Relaxed point defects in BiCa3I3 (I4132)

Each is one defect in a periodic cell, named by the atoms that it adds and removes. Nearby atoms may have rearranged, and its site needn't be the most stable one. Unless it was free, the lattice is the bulk crystal's, which may come from another functional.

One interstitial H atom (Bi8Ca24HI24, charge +1), loosely relaxed in r2SCAN+rVV10:
57
Lattice="0 0 -12.7417 0 12.7417 0 12.7417 0 0" pbc="T T T"
H 2.114 2.675 -12.158
I 1.637 7.853 -11.266
Ca 1.645 10.955 -11.28
I 11.133 11.144 -11.302
Ca 4.746 1.55 -11.217
Ca 1.507 4.661 -11.173
Bi 11.163 4.743 -11.191
Ca 8.027 4.788 -11.249
Ca 11.108 7.875 -11.155
I 7.899 8.004 -11.205
I 4.845 11.066 -11.215
I 7.94 1.537 -11.102
Ca 11.109 1.656 -11.137
I 4.743 4.773 -11.108
Bi 1.577 1.323 -10.905
Bi 1.575 11.344 -8.17
Ca 11.114 4.916 -8.066
I 4.746 7.977 -8.077
Ca 11.195 11.137 -8.056
I 7.952 11.24 -8.068
I 4.835 1.711 -7.953
I 7.897 4.771 -8
I 1.624 4.876 -7.963
Ca 8.026 8.005 -7.952
Bi 11.149 8.028 -8.046
Ca 1.508 8.157 -8.035
Ca 4.708 11.212 -7.955
I 11.116 1.661 -7.917
Ca 1.627 1.717 -7.791
Ca 1.651 11.199 -4.984
Ca 11.061 8.001 -4.925
Bi 4.752 11.174 -4.852
I 8.01 1.604 -4.839
I 4.692 4.792 -4.839
I 11.18 4.768 -4.822
I 1.581 7.987 -4.828
Bi 7.952 7.98 -4.84
Ca 4.846 8.051 -4.836
Ca 7.88 11.086 -4.834
I 11.149 11.232 -4.812
Ca 4.792 1.537 -4.692
I 1.499 1.688 -4.687
Ca 7.938 4.868 -4.741
I 1.571 4.801 -1.672
Ca 7.945 7.89 -1.728
I 11.189 8.015 -1.66
I 1.533 11.106 -1.698
Ca 4.787 11.219 -1.741
I 11.165 1.537 -1.609
Bi 4.75 1.585 -1.571
Ca 7.877 1.668 -1.618
Ca 4.834 4.711 -1.613
Bi 7.946 4.774 -1.62
Ca 11.061 4.782 -1.578
I 4.697 7.97 -1.599
I 8 11.158 -1.607
Ca 1.658 1.567 -1.484

One interstitial H atom (Bi8Ca24HI24, charge -1), relaxed in r2SCAN+rVV10:
57
Lattice="0 0 -12.7417 0 12.7417 0 12.7417 0 0" pbc="T T T"
I 10.933 10.985 -11.437
Bi 1.723 1.741 -11.276
Ca 4.775 1.592 -11.225
Ca 8.058 4.75 -11.215
I 1.647 8.007 -11.202
I 7.909 7.979 -11.155
I 8.003 1.523 -11.082
Bi 11.16 4.689 -11.132
Ca 1.53 4.786 -11.148
I 4.819 4.853 -11.097
Ca 11.166 7.813 -11.081
I 4.725 11.109 -11.144
Ca 11.369 1.489 -10.923
Ca 1.334 11.423 -10.906
H 12.5 0.005 -9.552
Ca 1.323 1.321 -8.212
Ca 11.369 11.258 -8.194
I 4.722 1.633 -7.971
I 7.902 4.77 -7.958
Ca 11.159 4.93 -8.032
I 4.819 7.891 -8.015
Ca 1.532 7.955 -7.965
Bi 11.161 8.056 -7.983
I 8.003 11.223 -8.031
I 1.639 4.733 -7.912
Ca 8.059 7.998 -7.897
Ca 4.773 11.152 -7.889
Bi 1.721 11.001 -7.843
I 10.92 1.759 -7.68
Ca 11.086 8.013 -4.873
I 1.537 1.626 -4.82
I 7.987 1.605 -4.806
I 4.74 4.784 -4.824
I 11.204 4.786 -4.755
Ca 4.858 8.046 -4.79
Bi 7.972 7.971 -4.78
Ca 1.675 11.135 -4.783
Bi 4.805 11.149 -4.757
Ca 7.913 11.085 -4.796
I 11.156 11.227 -4.803
Ca 4.757 1.515 -4.731
Ca 7.977 4.858 -4.703
I 1.6 7.886 -4.7
I 1.604 4.86 -1.669
Ca 7.977 7.887 -1.668
I 11.158 1.519 -1.574
Ca 1.678 1.61 -1.593
Bi 4.809 1.597 -1.617
Ca 7.917 1.661 -1.575
Ca 4.859 4.699 -1.582
Bi 7.974 4.775 -1.591
I 11.205 7.961 -1.615
I 1.542 11.118 -1.555
I 7.991 11.143 -1.564
Ca 4.76 11.231 -1.644
Ca 11.087 4.733 -1.5
I 4.741 7.96 -1.549

One interstitial H atom (Bi8Ca24HI24, atomic moments summing to 0.6 μB), relaxed in r2SCAN+rVV10:
57
Lattice="0 0 -12.7417 0 12.7417 0 12.7417 0 0" pbc="T T T"
H 2.676 2.862 -12.33
Ca 4.523 1.713 -11.314
Ca 1.584 4.535 -11.266
Ca 8.048 4.774 -11.255
I 1.635 7.86 -11.252
I 11.083 11.11 -11.279
Ca 11.069 1.646 -11.152
Bi 11.182 4.745 -11.201
I 7.907 8.01 -11.2
Ca 1.612 11.016 -11.19
I 4.824 11.148 -11.204
I 7.866 1.55 -11.12
I 4.812 4.91 -11.067
Ca 11.134 7.863 -11.141
Bi 1.426 1.344 -10.92
Ca 11.14 4.871 -8.085
I 4.763 7.968 -8.064
Bi 1.58 11.218 -8.06
I 7.951 11.224 -8.066
I 4.8 1.694 -7.993
I 1.635 4.807 -7.981
I 7.908 4.762 -8
Bi 11.143 7.987 -8.027
Ca 1.511 8.074 -8.023
Ca 11.209 11.101 -8.046
Ca 4.699 11.206 -7.957
I 11.054 1.621 -7.903
Ca 8.027 7.991 -7.946
Ca 1.571 1.606 -7.844
I 8.004 1.607 -4.857
Ca 11.061 7.986 -4.909
Ca 1.649 11.185 -4.917
I 4.697 4.798 -4.835
I 11.167 4.754 -4.831
I 1.579 7.96 -4.796
Bi 7.948 7.979 -4.831
Ca 4.838 8.052 -4.83
Ca 7.875 11.092 -4.826
Bi 4.758 11.167 -4.84
I 11.137 11.219 -4.798
Ca 4.771 1.54 -4.747
I 1.522 1.663 -4.69
Ca 7.931 4.865 -4.74
I 1.524 4.898 -1.757
Bi 4.802 1.575 -1.657
Ca 7.938 7.891 -1.715
Ca 4.768 11.225 -1.717
I 11.157 1.54 -1.639
Ca 7.894 1.666 -1.616
Ca 4.786 4.694 -1.57
Bi 7.92 4.781 -1.626
Ca 11.04 4.772 -1.573
I 4.702 7.975 -1.595
I 11.173 8.014 -1.648
I 7.999 11.148 -1.592
I 1.533 11.15 -1.647
Ca 1.716 1.696 -1.352
